Relaxed crystal structures

Cs2TaBr6 (Fm-3m), relaxed in r2SCAN+rVV10:
{"group": "Fm-3m", "cell": {"a": 10.683}, "sites": [["Cs", "8c", 0.25, 0.25, 0.25], ["Ta", "4a", 0, 0, 0], ["Br", "24e", 0.2408, 0, 0]]}

CsFeBr4 (I41/a), relaxed in r2SCAN+rVV10:
{"group": "I4_1/a", "origin": 2, "cell": {"a": 7.197, "c": 17.617}, "sites": [["Fe", "4a", 0, 0.25, 0.125], ["Cs", "4b", 0, 0.25, 0.625], ["Br", "16f", 0.1097, 0.0078, 0.2017]]}

Cs2AgCoBr6 (Fm-3m), relaxed in r2SCAN+rVV10:
{"group": "Fm-3m", "cell": {"a": 10.585}, "sites": [["Cs", "8c", 0.25, 0.25, 0.25], ["Co", "4a", 0, 0, 0], ["Ag", "4b", 0.5, 0.5, 0.5], ["Br", "24e", 0.2394, 0, 0]]}

Cs2IrBr6 (Fm-3m), relaxed in r2SCAN+rVV10:
{"group": "Fm-3m", "cell": {"a": 10.526}, "sites": [["Cs", "8c", 0.25, 0.25, 0.25], ["Ir", "4a", 0, 0, 0], ["Br", "24e", 0.2363, 0, 0]]}
